Relaxed structures: I4/mmm In(001) on R-3m Ba2PCl(10-14)

4 cells of In(001) on 1 of Ba2PCl(10-14), with [110] along [1-210]; the film is strained by −0.7% and −1.9% in the plane and +3.1% along its normal. The learned potential PET-MAD placed the film on the substrate, for up to three pairs of terminations. DFT then relaxed up to 6 Å on each side of the interface, with the rest of the substrate held and the rest of the film rigid, and the same atoms of each slab alone.

The interface (14 Ba, 7 Cl, 20 In and 7 P atoms), relaxed in r2SCAN+rVV10:
48
Lattice="4.6446 0 0 0 9.1735 0 0 0 46.08" pbc="T T F"
Ba 2.32 2.247 6.717
P 4.64 4.255 6.836
Cl 0.004 8.939 6.819
Ba 2.319 6.428 6.894
Ba 4.641 4.469 9.933
Cl 2.324 2.025 9.981
P 2.32 6.609 10.02
Ba 0 8.75 10.132
Ba 2.322 6.79 13.196
Cl 0 4.354 13.299
P 0 8.941 13.299
Ba 2.322 1.918 13.402
Ba 0 9.142 16.46
P 2.322 2.119 16.562
Cl 2.322 6.706 16.562
Ba 0 4.269 16.665
Ba 2.322 2.32 19.723
P 0 4.47 19.826
Cl 0 9.057 19.826
Ba 2.322 6.621 19.929
Ba 4.636 4.659 22.973
Cl 2.312 2.201 23.136
P 2.313 6.819 23.131
Ba 4.635 8.94 23.171
Cl 4.603 4.415 26.085
P 4.611 9.167 26.246
Ba 2.287 6.875 26.383
Ba 2.303 2.172 26.501
In 0.104 0.063 28.79
In 2.099 4.436 29.559
In 4.379 6.35 29.688
In 2.474 1.464 30.018
In 4.068 3.911 31.849
In 3.608 8.41 31.925
In 1.66 6.2 32.108
In 0.981 1.314 32.491
In 3.001 1.139 34.71
In 0.678 3.433 34.71
In 3.001 5.726 34.71
In 0.678 8.02 34.71
In 0.678 1.133 37.1
In 3 3.427 37.1
In 0.678 5.72 37.1
In 3 8.014 37.1
In 3 1.137 39.504
In 0.678 3.43 39.504
In 3 5.724 39.504
In 0.678 8.017 39.504

The slab of R-3m Ba2PCl(10-14) alone (14 Ba, 7 Cl and 7 P atoms), relaxed in r2SCAN+rVV10:
28
Lattice="4.6446 0 0 0 9.1735 0 0 0 33.6" pbc="T T F"
Ba 2.32 2.247 6.949
P 4.64 4.255 7.069
Ba 2.319 6.428 7.126
Cl 0.004 8.939 7.051
Cl 2.324 2.025 10.213
Ba 4.641 4.469 10.165
P 2.32 6.609 10.252
Ba 0 8.75 10.364
Ba 2.322 6.79 13.428
Cl 0 4.354 13.531
P 0 8.941 13.531
Ba 2.322 1.918 13.634
Ba 0 9.142 16.692
P 2.322 2.119 16.794
Cl 2.322 6.706 16.794
Ba 0 4.269 16.897
Ba 2.322 2.32 19.955
P 0 4.47 20.058
Cl 0 9.057 20.058
Ba 2.322 6.621 20.161
Ba 0.001 4.655 23.235
P 2.323 6.802 23.328
Cl 2.323 2.225 23.373
Ba 0.001 8.955 23.403
P 0.002 0.01 26.506
Cl 0.002 4.479 26.534
Ba 2.324 7.004 26.467
Ba 2.324 2.027 26.622

The strained slab of I4/mmm In(001) alone (20 In atoms), relaxed in r2SCAN+rVV10:
20
Lattice="4.6446 0 0 0 9.1735 0 0 0 23.04" pbc="T T F"
In 3.38 1.518 6.736
In 1.056 3.807 6.723
In 3.372 6.103 6.726
In 1.043 8.397 6.735
In 1.055 1.515 9.141
In 3.377 3.809 9.135
In 1.053 6.096 9.136
In 3.374 8.39 9.136
In 3.382 1.514 11.522
In 1.06 3.808 11.522
In 3.382 6.101 11.522
In 1.06 8.395 11.522
In 1.059 1.509 13.913
In 3.381 3.802 13.913
In 1.059 6.095 13.913
In 3.381 8.389 13.913
In 3.381 1.512 16.317
In 1.059 3.805 16.317
In 3.381 6.099 16.317
In 1.059 8.392 16.317
